Relaxed structures: Fm-3m Ag(111) on Cmcm Ca3VN3(010)

6 cells of Ag(111) on 1 of Ca3VN3(010), with [1-21] along [001]; the film is strained by +0.9% and −1.9% in the plane and +0.5% along its normal. The learned potential PET-MAD placed the film on the substrate, for up to three pairs of terminations. DFT then relaxed up to 6 Å on each side of the interface, with the rest of the substrate held and the rest of the film rigid, and the same atoms of each slab alone.

The strained slab of Fm-3m Ag(111) alone (Ag30), relaxed in r2SCAN+rVV10:
30
Lattice="5.0464 0 0 0 8.4955 0 0 0 23.04" pbc="T T F"
Ag 3.799 0.028 6.809
Ag 1.276 1.443 6.809
Ag 3.799 2.859 6.809
Ag 1.275 4.275 6.808
Ag 3.798 5.691 6.809
Ag 1.275 7.107 6.809
Ag 0.412 0.028 9.159
Ag 2.935 1.443 9.159
Ag 0.412 2.86 9.159
Ag 2.935 4.275 9.16
Ag 0.412 5.691 9.159
Ag 2.935 7.107 9.159
Ag 2.054 0.028 11.521
Ag 4.577 1.444 11.521
Ag 2.054 2.86 11.521
Ag 4.577 4.276 11.521
Ag 2.054 5.692 11.521
Ag 4.577 7.108 11.521
Ag 3.708 0.028 13.875
Ag 1.185 1.443 13.875
Ag 3.708 2.859 13.875
Ag 1.185 4.275 13.875
Ag 3.708 5.691 13.875
Ag 1.185 7.107 13.875
Ag 0.319 0.028 16.252
Ag 2.842 1.444 16.252
Ag 0.319 2.86 16.252
Ag 2.842 4.276 16.252
Ag 0.319 5.692 16.252
Ag 2.842 7.108 16.252
